Relaxed point defects in PbMoO4 (I41/a)

Each is one defect in a periodic cell, named by the atoms that it adds and removes. Nearby atoms may have rearranged, and its site needn't be the most stable one. Unless it was free, the lattice is the bulk crystal's, which may come from another functional.

One O vacancy (Mo10O39Pb10, charge +2), loosely relaxed in r2SCAN:
59
Lattice="8.1821 2.7274 -6.0332 -2.7274 8.1821 -6.0332 8.1821 2.7274 6.0332" pbc="T T T"
O 6.261 8.081 -9.534
O 3.492 8.095 -8.584
O 7.478 10.941 -8.534
Mo 8.101 6.789 -7.602
Pb 5.475 9.531 -7.511
O 4.017 6.05 -6.606
O 6.825 7.507 -6.595
O 1.542 7.594 -6.551
O 9.501 11.505 -6.595
O 9.453 8.79 -5.522
O 4.01 8.877 -5.536
O 6.955 10.261 -5.537
O 12.434 10.341 -5.442
O 6.489 4.875 -5.316
Mo 7.83 3.991 -4.628
Pb 10.854 6.77 -4.607
Pb 5.313 6.866 -4.564
Mo 2.694 9.573 -4.567
Mo 2.683 4.034 -4.535
Mo 8.189 9.524 -4.519
Pb 0.176 6.714 -4.401
Pb 10.794 12.154 -4.445
O 8.979 5.064 -3.904
O 3.463 5.312 -3.596
O 2.058 8.247 -3.561
O 7.428 8.224 -3.601
O 12.818 8.233 -3.514
O 9.003 10.834 -3.549
O 7.239 2.897 -3.417
O 6.39 10.724 -2.698
O 4.621 2.761 -2.516
O 0.769 5.354 -2.485
O 6.137 5.386 -2.478
O 11.581 5.372 -2.51
O 10.104 8.274 -2.482
O 4.536 8.736 -1.955
Pb 13.437 6.847 -1.65
Pb 2.82 1.457 -1.626
Mo 10.913 4.046 -1.519
Mo 5.395 4.088 -1.545
Pb 8.256 6.746 -1.533
Mo 10.912 9.55 -1.55
Pb 2.75 6.857 -1.431
Mo 5.823 9.729 -1.387
O 7.125 8.755 -0.75
O 1.083 3.201 -0.552
O 9.597 4.743 -0.556
O 4.117 4.805 -0.551
O 6.647 3.365 -0.537
O 0.109 0.073 0.005
O 4.086 2.093 0.522
O 12.067 6.004 0.465
O 6.706 6.095 0.542
O 9.553 7.521 0.544
Pb 8.121 4.09 1.433
Mo 5.467 6.806 1.583
O 6.13 2.696 2.425
O 10.128 5.486 2.51
O 7.33 5.552 3.458

One O vacancy (Mo10O39Pb10, charge +1, atomic moments summing to 0.8 μB), loosely relaxed in r2SCAN:
59
Lattice="8.1821 2.7274 -6.0332 -2.7274 8.1821 -6.0332 8.1821 2.7274 6.0332" pbc="T T T"
O 6.251 8.088 -9.548
O 3.49 8.107 -8.575
O 7.451 10.956 -8.532
Mo 8.125 6.788 -7.605
Pb 5.473 9.544 -7.522
O 4.027 6.042 -6.609
O 6.863 7.521 -6.596
O 9.5 11.514 -6.606
O 1.542 7.58 -6.548
O 9.424 8.797 -5.499
O 3.995 8.855 -5.538
O 6.944 10.274 -5.522
O 6.54 4.865 -5.422
O 12.389 10.327 -5.436
Mo 7.863 3.971 -4.601
Pb 10.818 6.723 -4.592
Pb 5.386 6.797 -4.574
Mo 2.699 9.561 -4.557
Mo 2.678 4.042 -4.533
Pb 0.112 6.721 -4.454
Mo 8.181 9.546 -4.498
Pb 10.825 12.182 -4.439
O 8.974 5.146 -3.906
O 3.48 5.307 -3.596
O 7.423 8.254 -3.553
O 9.007 10.859 -3.552
O 2.048 8.25 -3.546
O 12.838 8.262 -3.486
O 7.253 2.836 -3.403
O 6.37 10.784 -2.681
O 4.609 2.748 -2.519
O 0.751 5.337 -2.526
O 6.159 5.363 -2.512
O 11.576 5.372 -2.519
O 10.107 8.288 -2.484
O 4.555 8.611 -2.012
Pb 2.783 1.438 -1.627
Mo 5.408 4.069 -1.565
Pb 13.495 6.854 -1.608
Mo 10.903 4.058 -1.522
Pb 8.192 6.809 -1.525
Pb 2.776 6.903 -1.452
Mo 10.922 9.551 -1.546
Mo 5.77 9.718 -1.413
O 1.158 3.237 -0.581
O 4.153 4.802 -0.571
O 7.068 8.756 -0.633
O 6.654 3.346 -0.546
O 9.606 4.76 -0.544
O 0.072 0.053 0.007
O 4.088 2.084 0.535
O 12.062 6.012 0.467
O 6.687 6.079 0.539
O 9.559 7.543 0.547
Pb 8.122 4.074 1.451
Mo 5.453 6.809 1.574
O 6.149 2.683 2.431
O 10.121 5.492 2.511
O 7.343 5.538 3.473

One Pb vacancy (Mo10O40Pb9, charge -2), relaxed in r2SCAN:
59
Lattice="8.1821 2.7274 -6.0332 -2.7274 8.1821 -6.0332 8.1821 2.7274 6.0332" pbc="T T T"
O 6.226 8.067 -9.61
O 3.49 8.085 -8.532
O 7.426 11 -8.543
Mo 8.171 6.84 -7.524
Pb 5.445 9.632 -7.446
O 3.99 6.056 -6.567
O 1.462 7.583 -6.566
O 9.507 11.542 -6.599
O 12.367 13.029 -6.559
O 6.921 7.595 -6.515
O 7.019 10.255 -5.623
O 6.913 4.844 -5.513
O 4.04 8.791 -5.492
O 9.507 8.787 -5.481
O 12.305 10.3 -5.478
Pb 10.928 6.811 -4.557
Pb 10.889 12.28 -4.553
Mo 2.721 4.105 -4.511
Mo 8.181 4.089 -4.532
Pb -0.009 6.795 -4.512
Pb 5.463 6.836 -4.508
Mo 2.732 9.526 -4.513
Mo 8.194 9.552 -4.545
O 3.49 5.42 -3.581
O 8.942 5.355 -3.55
O 1.966 8.208 -3.584
O 12.888 8.225 -3.574
O 7.415 8.286 -3.573
O 8.935 10.861 -3.572
O 7.428 2.822 -3.547
O 2.01 2.934 -3.432
O 4.673 2.834 -2.56
O 11.69 5.349 -2.558
O 0.73 5.415 -2.467
O 6.216 5.359 -2.509
O 4.72 8.215 -2.467
O 10.144 8.284 -2.497
O 6.258 10.756 -2.437
Pb 2.632 1.356 -1.621
Pb 13.723 6.822 -1.618
Mo 5.429 4.08 -1.546
Mo 10.935 4.099 -1.547
Pb 2.724 6.817 -1.517
Mo 5.462 9.519 -1.493
Mo 10.909 9.547 -1.516
Pb 8.188 6.725 -1.414
O 6.66 3.283 -0.598
O 4.125 4.818 -0.571
O 9.695 4.891 -0.605
O 1.266 3.332 -0.521
O 6.708 8.765 -0.479
O 6.609 6.1 0.4
O 1.265 0.605 0.516
O 12.162 6.048 0.547
O 9.597 7.569 0.544
O 4.2 2.133 0.551
Mo 5.44 6.807 1.483
O 6.172 2.509 2.605
O 7.379 5.602 3.599

One Mo vacancy (Mo9O40Pb10, charge -6), loosely relaxed in r2SCAN:
59
Lattice="8.1821 2.7274 -6.0332 -2.7274 8.1821 -6.0332 8.1821 2.7274 6.0332" pbc="T T T"
O 6.113 8.226 -9.601
O 7.268 10.941 -8.743
O 3.406 8.132 -8.511
Pb 5.379 9.722 -7.665
Mo 8.071 6.63 -7.141
O 9.217 11.576 -6.937
O 4.039 6.14 -6.574
O 1.419 7.493 -6.575
O 12.302 13.184 -6.359
O 7.052 7.946 -6.279
O 6.82 5.472 -5.963
O -1.357 8.16 -5.969
O 3.859 8.886 -5.55
O 9.522 8.927 -5.515
O 12.289 10.155 -5.523
O 6.823 10.391 -5.388
Pb -0.164 6.778 -4.658
Pb 5.617 6.859 -4.659
Mo 8.128 9.491 -4.584
Mo 2.791 4.034 -4.471
Mo 2.669 9.597 -4.463
Pb 10.958 6.657 -4.397
Pb 10.868 12.433 -4.398
O 7.515 8.152 -3.562
O 3.339 5.438 -3.544
O 2.11 8.202 -3.532
O 12.994 8.422 -3.504
O 8.845 10.675 -3.494
O 6.794 2.726 -3.088
O 9.564 5.464 -3.093
O 4.322 2.972 -2.79
O 12.035 5.216 -2.777
O 6.365 5.426 -2.693
O 10.236 8.241 -2.488
O 6.166 10.812 -2.436
O 0.705 5.144 -2.109
O 4.762 8.503 -2.125
Mo 5.643 3.976 -1.913
Mo 10.714 4.204 -1.915
Pb 8.257 6.646 -1.631
Pb 2.721 6.8 -1.513
Mo 10.912 9.546 -1.512
Pb 2.553 1.288 -1.394
Pb 13.814 6.895 -1.39
Mo 5.567 9.739 -1.114
O 4.396 4.788 -0.915
O 6.701 3.377 -0.583
O 9.633 4.793 -0.596
O 1.335 3.18 -0.32
O 6.566 8.417 -0.236
O 4.058 2.021 0.544
O 12.314 6.154 0.538
O 9.789 7.466 0.467
O 6.825 5.982 0.64
Mo 5.512 6.885 1.436
Pb 8.177 4.094 1.504
O 6.295 2.727 2.37
O 10.068 5.451 2.359
O 7.479 5.565 3.599

One interstitial O atom (Mo10O41Pb10, charge -2), loosely relaxed in r2SCAN:
61
Lattice="8.1821 2.7274 -6.0332 -2.7274 8.1821 -6.0332 8.1821 2.7274 6.0332" pbc="T T T"
O 6.185 8.195 -9.606
O 3.427 8.126 -8.557
O 7.539 10.911 -8.399
Pb 5.478 9.627 -7.579
Mo 8.241 6.832 -7.482
O 4.112 6.097 -6.68
O 9.6 11.33 -6.637
O 12.337 13.022 -6.567
O 1.534 7.486 -6.529
O 6.997 7.578 -6.462
O 7.012 4.834 -5.637
O 7.011 10.312 -5.619
O 12.421 10.29 -5.591
O 9.534 8.643 -5.45
O 4.096 8.751 -5.497
Pb 10.659 12.29 -4.709
Mo 8.23 4.143 -4.553
Pb 5.345 6.728 -4.557
Mo 8.189 9.439 -4.579
Mo 2.741 9.479 -4.583
Mo 2.839 3.936 -4.503
Pb 10.947 6.825 -4.513
Pb 0.013 6.855 -4.401
O 8.909 5.509 -3.654
O 3.377 5.419 -3.627
O 1.993 8.184 -3.622
O 7.337 8.25 -3.61
O 12.881 8.356 -3.57
O 7.467 2.97 -3.488
O 8.895 10.648 -3.52
O 1.902 3.074 -3.195
O 4.598 2.833 -2.524
O 4.683 8.244 -2.521
O 10.182 8.247 -2.537
O 6.169 10.818 -2.476
O 6.17 5.356 -2.43
O 0.703 5.476 -2.375
O 11.474 5.348 -2.121
Pb 2.719 6.841 -1.556
Mo 10.942 9.533 -1.57
Pb 2.697 1.377 -1.498
Mo 5.407 4.044 -1.5
Pb 8.174 6.715 -1.536
Pb 13.662 6.836 -1.452
Mo 5.422 9.529 -1.526
Mo 10.792 4.038 -1.198
O 9.019 4.596 -0.929
O 6.604 3.222 -0.505
O 1.336 3.283 -0.478
O 4.161 4.791 -0.49
O 6.688 8.823 -0.531
O 9.812 7.296 0.429
O 4.167 2.032 0.482
O 6.782 6.112 0.546
O 1.377 0.586 0.627
O 10.84 4.664 0.735
O 12.663 6.38 0.734
Pb 8.535 4.238 1.391
Mo 5.481 6.875 1.484
O 6.082 2.532 2.516
O 7.394 5.663 3.582

One interstitial O atom (Mo10O41Pb10, charge -1, atomic moments summing to 0.9 μB), loosely relaxed in r2SCAN:
61
Lattice="8.1821 2.7274 -6.0332 -2.7274 8.1821 -6.0332 8.1821 2.7274 6.0332" pbc="T T T"
O 6.22 8.13 -9.58
O 3.483 8.077 -8.523
O 7.511 10.913 -8.431
Pb 5.509 9.574 -7.569
Mo 8.223 6.827 -7.529
O 4.084 6.036 -6.606
O 9.573 11.423 -6.565
O 1.525 7.527 -6.528
O 6.954 7.561 -6.53
O 12.366 13.01 -6.54
O 6.952 4.811 -5.601
O 7.007 10.305 -5.634
O 4.078 8.74 -5.485
O 9.542 8.721 -5.455
O 12.426 10.279 -5.533
Mo 8.204 4.115 -4.557
Mo 2.739 9.491 -4.563
Mo 8.221 9.534 -4.573
Pb 10.915 12.279 -4.568
Mo 2.803 4.042 -4.502
Pb 0.045 6.817 -4.486
Pb 5.415 6.795 -4.542
Pb 10.915 6.821 -4.535
O 3.428 5.47 -3.627
O 8.889 5.467 -3.648
O 1.991 8.209 -3.591
O 7.397 8.33 -3.591
O 12.899 8.294 -3.551
O 8.92 10.811 -3.572
O 7.46 2.884 -3.521
O 2.017 3.059 -3.243
O 4.706 2.776 -2.46
O 4.719 8.244 -2.491
O 10.178 8.275 -2.516
O 6.188 10.819 -2.464
O 6.203 5.318 -2.422
O 0.732 5.456 -2.415
O 11.5 5.324 -2.232
Pb 2.717 1.369 -1.507
Mo 5.435 4.04 -1.458
Pb 2.732 6.833 -1.545
Pb 8.175 6.772 -1.54
Mo 5.457 9.531 -1.505
Mo 10.952 9.517 -1.517
Pb 13.659 6.799 -1.448
Mo 10.842 4.016 -1.289
O 8.987 4.578 -0.965
O 1.3 3.315 -0.498
O 4.137 4.799 -0.518
O 6.728 8.814 -0.513
O 6.625 3.245 -0.412
O 4.164 2.054 0.513
O 10.469 4.791 0.481
O 6.773 6.064 0.536
O 9.732 7.452 0.476
O 1.339 0.598 0.582
O 12.521 6.201 0.749
Pb 8.262 4.128 1.377
Mo 5.493 6.826 1.514
O 6.12 2.547 2.523
O 7.428 5.611 3.535

One interstitial Pb atom (Mo10O40Pb11, charge +4), loosely relaxed in r2SCAN:
61
Lattice="8.1821 2.7274 -6.0332 -2.7274 8.1821 -6.0332 8.1821 2.7274 6.0332" pbc="T T T"
O 6.408 8.144 -9.599
O 7.338 10.72 -8.997
O 3.554 8.213 -8.465
Mo 8.248 6.852 -7.776
Pb 5.502 9.489 -7.46
O 9.329 11.552 -6.948
O 7.053 7.581 -6.742
O 3.793 6.152 -6.615
O 1.339 7.672 -6.514
O 12.453 13.024 -6.485
O -1.347 8.579 -5.58
O 7.085 4.779 -5.426
O 9.601 8.746 -5.384
O 3.895 8.804 -5.391
O 12.486 10.335 -5.427
O 7.159 10.053 -5.216
Pb -0.118 6.811 -4.625
Pb 11.003 6.886 -4.649
Mo 8.293 3.928 -4.522
Mo 2.592 9.567 -4.535
Pb 5.553 6.815 -4.394
Mo 2.472 4.547 -4.299
Pb 11.259 12.258 -4.335
Mo 8.381 9.257 -4.224
O 1.646 8.304 -3.632
O 7.452 2.698 -3.515
O 9.163 5.103 -3.537
O 12.904 8.331 -3.465
O 1.8 3.155 -3.408
O 3.533 5.656 -3.425
O 7.51 7.908 -3.421
O 9.071 10.671 -3.325
O 11.741 5.388 -2.761
O 0.849 5.49 -2.734
O 4.705 2.879 -2.575
O 10.053 8.371 -2.556
O 6.289 5.36 -2.501
O 4.781 8.244 -2.366
O 6.248 10.703 -2.431
Mo 10.908 3.973 -2.118
Mo 10.776 9.668 -1.555
Mo 5.457 4.101 -1.539
Pb 8.216 6.676 -1.466
Pb 13.545 6.915 -1.49
Pb 2.709 1.403 -1.411
Pb 2.789 6.886 -1.424
Mo 5.543 9.497 -1.37
O 9.668 4.52 -0.964
O 1.266 3.426 -0.67
O 4.177 4.895 -0.589
O 6.679 3.306 -0.525
O 6.863 8.714 -0.346
O 4.205 2.19 0.393
O 6.709 5.949 0.563
O 11.693 6.427 0.599
O 9.353 7.991 0.654
Pb 10.875 4.144 1.068
Pb 7.753 3.953 1.635
Mo 5.549 6.819 1.576
O 6.098 2.665 2.516
O 7.345 5.51 3.482

One interstitial Pb atom (Mo10O40Pb11, charge +2), loosely relaxed in r2SCAN:
61
Lattice="8.1821 2.7274 -6.0332 -2.7274 8.1821 -6.0332 8.1821 2.7274 6.0332" pbc="T T T"
O 6.5 8.116 -9.308
O 7.396 10.996 -8.496
O 3.428 7.934 -8.35
Mo 8.113 6.899 -7.627
Pb 5.383 9.562 -7.564
O 6.826 7.561 -6.602
O 9.479 11.541 -6.591
O 12.476 13.058 -6.589
O 4.034 5.941 -6.375
O 1.401 7.662 -6.405
O 6.829 4.776 -5.604
O 3.926 8.664 -5.575
O 9.05 8.672 -5.576
O 6.619 10.279 -5.565
Mo 8.165 4.071 -4.68
Pb 10.844 6.37 -4.697
Pb 10.931 12.666 -4.663
Mo 2.76 4.17 -4.634
Mo 2.696 9.469 -4.595
Mo 7.851 9.484 -4.568
Pb 5.494 6.717 -4.512
Pb -0.048 6.925 -4.516
Pb 10.995 9.513 -4.363
O 7.457 2.797 -3.669
O 8.86 5.35 -3.672
O 8.847 10.671 -3.678
O 12.991 8.315 -3.617
O 3.485 5.383 -3.548
O 1.955 8.224 -3.547
O 7.229 8.234 -3.49
O 4.711 2.818 -2.56
O 11.647 5.333 -2.593
O 6.231 10.758 -2.624
O 0.838 5.437 -2.452
O 4.667 8.231 -2.468
O 6.19 5.37 -2.425
O 10.201 8.334 -2.358
Pb 2.719 1.281 -1.654
Pb 2.721 6.811 -1.728
Pb 13.644 6.817 -1.647
Mo 5.511 9.508 -1.572
Mo 5.4 4.086 -1.503
Mo 10.924 4.088 -1.532
Pb 8.193 6.815 -1.538
Mo 10.885 9.489 -1.185
O 6.865 8.837 -0.655
O 1.119 3.264 -0.64
O 6.639 3.341 -0.481
O 4.105 4.815 -0.538
O 9.699 4.877 -0.523
O 1.344 0.666 0.427
O 9.745 7.733 0.385
O 4.117 2.062 0.465
O 12.267 6.092 0.476
O 7.141 6.132 0.588
O 4.807 7.675 0.665
Pb 8.216 4.071 1.425
Mo 5.934 6.804 1.694
O 10.148 5.656 2.339
O 6.196 2.532 2.395
O 7.338 5.676 3.358

One interstitial Pb atom (Mo10O40Pb11, charge +1, atomic moments summing to 0.9 μB), loosely relaxed in r2SCAN:
61
Lattice="8.1821 2.7274 -6.0332 -2.7274 8.1821 -6.0332 8.1821 2.7274 6.0332" pbc="T T T"
O 6.461 8.107 -9.337
O 7.381 11.065 -8.553
O 3.461 7.95 -8.282
Mo 8.131 6.909 -7.621
Pb 5.286 9.467 -7.604
Mo 2.729 6.789 -6.998
O 6.839 7.568 -6.596
O 9.461 11.545 -6.631
O 12.444 13.021 -6.563
O 4.165 5.837 -6.38
O 1.305 7.773 -6.385
O 6.856 4.782 -5.582
O 3.826 8.498 -5.625
O 9.091 8.733 -5.635
O 6.571 10.26 -5.584
Pb 10.855 6.443 -4.728
Mo 2.633 9.416 -4.652
Pb 10.922 12.6 -4.693
Mo 8.169 4.072 -4.633
Mo 2.807 4.207 -4.649
Mo 7.853 9.49 -4.634
Pb 5.512 6.702 -4.509
Pb -0.059 6.929 -4.523
Pb 10.982 9.515 -4.1
O 7.438 2.783 -3.654
O 8.891 5.362 -3.656
O 13.042 8.26 -3.659
O 8.781 10.715 -3.725
O 3.538 5.359 -3.514
O 1.911 8.244 -3.529
O 7.288 8.226 -3.539
O 4.701 2.772 -2.569
O 11.652 5.391 -2.592
O 6.17 10.741 -2.608
O 6.221 5.299 -2.478
O 0.839 5.457 -2.449
O 4.692 8.189 -2.437
O 10.193 8.37 -2.26
Pb 2.74 1.211 -1.622
Mo 10.917 4.125 -1.567
Pb 2.718 6.81 -1.63
Pb 8.307 6.917 -1.57
Pb 13.614 6.886 -1.615
Mo 5.399 4.057 -1.54
Mo 5.493 9.491 -1.545
O 1.141 3.294 -0.622
O 4.104 4.82 -0.594
O 6.879 8.854 -0.642
O 6.612 3.309 -0.481
O 9.699 4.904 -0.532
O 1.311 0.658 0.437
O 9.827 7.875 0.389
O 4.067 2.109 0.459
O 12.282 6.043 0.484
O 7.186 6.155 0.573
O 4.781 7.625 0.622
Pb 8.208 4.065 1.387
Mo 5.933 6.793 1.644
O 6.21 2.431 2.302
O 10.114 5.739 2.284
O 7.371 5.684 3.372

One interstitial Mo atom (Mo11O40Pb10, charge +6), loosely relaxed in r2SCAN:
61
Lattice="8.1821 2.7274 -6.0332 -2.7274 8.1821 -6.0332 8.1821 2.7274 6.0332" pbc="T T T"
O 6.253 8.697 -9.715
O 7.32 11.068 -8.403
O 6.782 6.296 -8.341
Mo 8.302 7.13 -7.521
Pb 5.427 9.773 -7.477
O 1.662 7.546 -6.816
O 12.209 12.873 -6.615
O 3.991 5.828 -6.393
O 7.669 8.249 -6.325
O 9.171 11.097 -6.264
O 4.088 8.734 -5.707
O 6.802 4.787 -5.542
Mo 11.797 8.635 -5.377
O 12.489 10.236 -5.387
O 9.358 3.466 -5.282
O 6.703 10.481 -5.295
O 10.05 8.71 -5.174
Pb 0.043 6.993 -4.855
Mo 2.792 9.514 -4.788
Mo 8.165 9.665 -4.691
Mo 2.711 4.071 -4.584
Pb 5.502 6.846 -4.621
Pb 10.802 12.266 -4.574
Mo 7.963 4.095 -4.41
Pb 10.74 5.937 -4.218
O 12.635 7.976 -3.98
O 1.977 8.224 -3.815
Mo 13.971 9.78 -3.726
O 3.537 5.372 -3.647
O 7.586 8.438 -3.632
O 8.931 10.789 -3.589
O 8.644 5.428 -3.438
O 7.13 2.912 -3.342
O 4.764 8.283 -2.672
O 12.226 10.197 -2.675
O 4.568 2.759 -2.642
O 0.908 5.426 -2.645
O 6.106 5.364 -2.623
O 5.999 11.022 -2.464
O 10.285 7.941 -2.352
O 11.725 5.101 -2.265
Pb 2.73 7.053 -2.123
Mo 5.473 3.992 -1.77
Pb 2.664 1.323 -1.661
Mo 5.382 9.6 -1.617
Pb 8.147 6.916 -1.465
Mo 11.076 9.278 -1.529
Pb 13.585 6.583 -1.384
Mo 10.803 3.97 -1.232
O 1.256 3.363 -0.718
O 4.101 4.84 -0.743
O 6.728 8.972 -0.678
O 6.665 3.393 -0.631
O 9.501 4.857 -0.429
O 4.226 2.064 0.281
O 12.099 5.845 0.472
O 9.645 7.575 0.491
O 6.662 6.388 0.986
Pb 8.103 4.145 1.552
O 6.169 2.568 2.293
O 10.059 5.622 2.479

One interstitial Mo atom (Mo11O40Pb10, charge +5, atomic moments summing to 0.9 μB), loosely relaxed in r2SCAN:
61
Lattice="8.1821 2.7274 -6.0332 -2.7274 8.1821 -6.0332 8.1821 2.7274 6.0332" pbc="T T T"
O 6.289 8.661 -9.583
O 7.31 11.095 -8.399
O 6.794 6.275 -8.347
Mo 8.27 7.14 -7.584
Pb 5.465 9.725 -7.495
O 1.65 7.547 -6.84
O 12.203 12.897 -6.605
O 4.021 5.86 -6.46
O 7.685 8.269 -6.357
O 9.2 11.133 -6.287
O 4.06 8.719 -5.7
O 6.752 4.778 -5.491
O 12.586 10.302 -5.484
Mo 11.884 8.667 -5.339
O 6.744 10.489 -5.315
O 9.282 3.44 -5.244
O 10.118 8.794 -5.137
Pb -0.037 6.962 -4.762
Mo 2.773 9.493 -4.766
Mo 8.201 9.661 -4.708
Mo 2.717 4.071 -4.596
Pb 5.482 6.847 -4.626
Pb 10.821 12.247 -4.581
Mo 7.927 4.111 -4.361
Pb 10.738 6.002 -4.231
O 12.651 7.862 -3.931
O 1.971 8.209 -3.783
Mo 13.909 9.73 -3.827
O 3.566 5.37 -3.67
O 7.61 8.44 -3.651
O 8.928 10.808 -3.598
O 8.639 5.455 -3.435
O 7.096 2.943 -3.251
O 12.1 10.186 -2.785
O 0.923 5.431 -2.702
O 4.765 8.282 -2.652
O 4.553 2.752 -2.607
O 6.119 5.377 -2.613
O 5.993 11.005 -2.454
O 10.243 7.912 -2.35
O 11.712 5.135 -2.28
Pb 2.73 7.008 -2.098
Mo 5.509 3.979 -1.769
Pb 2.666 1.323 -1.651
Mo 11.044 9.276 -1.569
Mo 5.374 9.595 -1.591
Pb 13.607 6.634 -1.411
Pb 8.132 6.927 -1.441
Mo 10.811 4.001 -1.238
O 1.198 3.339 -0.78
O 4.173 4.858 -0.709
O 6.734 8.98 -0.662
O 6.664 3.385 -0.592
O 9.513 4.881 -0.424
O 4.194 2.044 0.318
O 12.102 5.856 0.455
O 9.66 7.59 0.478
O 6.687 6.315 0.956
Pb 8.095 4.119 1.552
O 6.172 2.546 2.304
O 10.076 5.613 2.458

O in place of one Pb atom (Mo10O41Pb9, charge -2), loosely relaxed in r2SCAN:
60
Lattice="8.1821 2.7274 -6.0332 -2.7274 8.1821 -6.0332 8.1821 2.7274 6.0332" pbc="T T T"
O 6.196 8.127 -9.535
O 3.466 8.029 -8.551
O 7.471 11.014 -8.481
Mo 8.159 6.843 -7.484
Pb 5.52 9.802 -7.438
O 1.443 7.562 -6.573
O 9.655 11.555 -6.607
O 3.994 6.075 -6.546
O 6.951 7.655 -6.455
O 12.388 13.051 -6.509
O 7.165 10.369 -5.686
O 6.939 4.898 -5.525
O 4.083 8.913 -5.467
O 9.55 8.783 -5.436
O 12.298 10.295 -5.446
Pb 5.469 6.958 -4.557
Mo 8.174 4.11 -4.525
Pb 0.019 6.776 -4.521
Pb 10.881 6.817 -4.481
Mo 2.751 9.569 -4.471
Mo 8.208 9.555 -4.545
Pb 10.958 12.237 -4.513
Mo 2.768 3.974 -4.429
O 7.387 2.849 -3.562
O 2.002 8.185 -3.61
O 7.326 8.314 -3.637
O 8.92 5.351 -3.501
O 12.821 8.249 -3.475
O 8.942 10.808 -3.512
O 3.638 5.115 -3.275
O 4.513 2.708 -2.561
O 11.745 5.291 -2.587
O 0.758 5.362 -2.458
O 6.139 5.432 -2.546
O 10.138 8.217 -2.464
O 4.684 8.217 -2.433
O 6.244 10.748 -2.428
Mo 5.042 4.233 -1.818
Pb 2.611 1.247 -1.585
Pb 13.735 6.842 -1.57
Mo 11.037 4.093 -1.501
Pb 2.679 6.877 -1.483
Mo 5.451 9.514 -1.467
Mo 10.893 9.505 -1.518
Pb 8.107 6.374 -1.255
O 6.427 3.484 -0.812
O 7.778 3.952 -0.755
O 3.953 4.874 -0.582
O 1.244 3.314 -0.501
O 9.963 5.007 -0.476
O 6.683 8.777 -0.444
O 1.287 0.612 0.577
O 4.244 2.172 0.575
O 12.253 6.033 0.61
O 6.571 6.103 0.574
O 9.753 7.621 0.687
Mo 5.391 6.842 1.606
O 10.121 5.466 2.497
O 6.199 2.549 2.652
O 7.334 5.626 3.632

O in place of one Pb atom (Mo10O41Pb9, charge -4), loosely relaxed in r2SCAN:
60
Lattice="8.1821 2.7274 -6.0332 -2.7274 8.1821 -6.0332 8.1821 2.7274 6.0332" pbc="T T T"
O 6.187 8.01 -9.597
O 3.511 7.962 -8.49
O 7.809 10.686 -8.267
Mo 8.038 6.772 -7.454
Pb 5.568 10.092 -7.295
O 1.356 7.676 -6.625
O 3.794 5.971 -6.456
O 6.826 7.607 -6.475
O 12.329 13.056 -6.537
O 9.46 11.794 -6.423
O 6.899 4.902 -5.67
O 4.004 8.852 -5.49
O 12.228 10.288 -5.469
O 9.395 8.784 -5.436
O 6.938 10.276 -5.358
O 4.536 3.558 -5.14
Mo 2.792 4.084 -4.788
Mo 8.166 4.159 -4.658
Pb 5.31 6.786 -4.453
Pb 10.881 6.787 -4.539
Mo 2.67 9.528 -4.525
Pb 10.893 12.346 -4.482
Pb -0.044 6.688 -4.435
Mo 8.147 9.49 -4.378
O 3.308 5.431 -3.652
O 8.866 5.43 -3.665
O 2.016 8.085 -3.724
O 7.483 2.897 -3.623
O 12.798 8.194 -3.572
O 7.36 8.196 -3.472
O 8.954 10.767 -3.408
O 11.591 4.977 -2.869
O 6.068 5.226 -2.524
O 10.057 8.285 -2.501
O 0.663 5.263 -2.437
O 4.632 8.128 -2.403
O 6.225 10.651 -2.445
O 4.691 2.679 -2.347
Pb 2.645 1.32 -1.585
Pb 2.55 6.764 -1.588
Mo 10.868 4.134 -1.479
Mo 5.388 9.465 -1.472
Mo 10.808 9.536 -1.495
Mo 5.301 4.071 -1.431
Pb 13.55 6.724 -1.441
Pb 8.388 6.499 -1.208
O 9.038 4.176 -1.079
O 3.905 4.87 -0.622
O 10.72 5.959 -0.605
O 1.176 3.304 -0.468
O 6.51 3.409 -0.359
O 6.59 8.758 -0.411
O 6.499 6.046 0.415
O 1.29 0.646 0.48
O 4.15 2.162 0.501
O 9.421 7.699 0.639
Mo 5.35 6.787 1.503
O 10.364 5.556 2.26
O 6.127 2.44 2.659
O 7.29 5.516 3.647

O in place of one Pb atom (Mo10O41Pb9, charge -1, atomic moments summing to 0.8 μB), loosely relaxed in r2SCAN:
60
Lattice="8.1821 2.7274 -6.0332 -2.7274 8.1821 -6.0332 8.1821 2.7274 6.0332" pbc="T T T"
O 6.213 8.097 -9.512
O 3.49 8.011 -8.521
O 7.423 11.042 -8.439
Mo 8.185 6.839 -7.498
Pb 5.53 9.593 -7.468
O 1.429 7.571 -6.56
O 9.584 11.566 -6.571
O 3.971 6.067 -6.5
O 6.929 7.64 -6.494
O 12.384 13.035 -6.517
O 7.087 10.332 -5.63
O 6.959 4.886 -5.506
O 4.076 8.868 -5.462
O 9.521 8.805 -5.445
O 12.325 10.294 -5.438
Pb 5.498 6.973 -4.569
Mo 2.723 3.976 -4.516
Mo 8.189 4.106 -4.499
Pb -0.011 6.819 -4.5
Mo 2.752 9.549 -4.462
Mo 8.193 9.561 -4.524
Pb 10.982 12.208 -4.495
Pb 10.885 6.808 -4.446
O 7.417 2.821 -3.56
O 1.987 8.19 -3.573
O 7.362 8.283 -3.602
O 8.938 5.356 -3.478
O 12.873 8.22 -3.513
O 8.947 10.812 -3.5
O 3.645 5.114 -3.316
O 11.723 5.315 -2.556
O 6.196 5.417 -2.552
O 4.619 2.689 -2.486
O 0.784 5.356 -2.473
O 4.693 8.208 -2.433
O 10.146 8.208 -2.434
O 6.246 10.741 -2.429
Mo 4.909 4.351 -1.968
Pb 2.626 1.228 -1.55
Pb 13.777 6.829 -1.592
Mo 10.975 4.135 -1.475
Mo 5.454 9.509 -1.47
Mo 10.89 9.505 -1.484
Pb 8.12 6.611 -1.352
Pb 2.614 6.97 -1.439
O 6.418 3.417 -0.821
O 7.646 3.941 -0.814
O 4.052 4.903 -0.561
O 1.274 3.335 -0.507
O 9.874 5.049 -0.475
O 6.707 8.781 -0.451
O 6.639 6.126 0.544
O 1.306 0.624 0.587
O 4.239 2.155 0.602
O 12.219 6.029 0.567
O 9.691 7.625 0.63
Mo 5.435 6.821 1.58
O 10.16 5.477 2.465
O 6.202 2.534 2.653
O 7.399 5.599 3.621
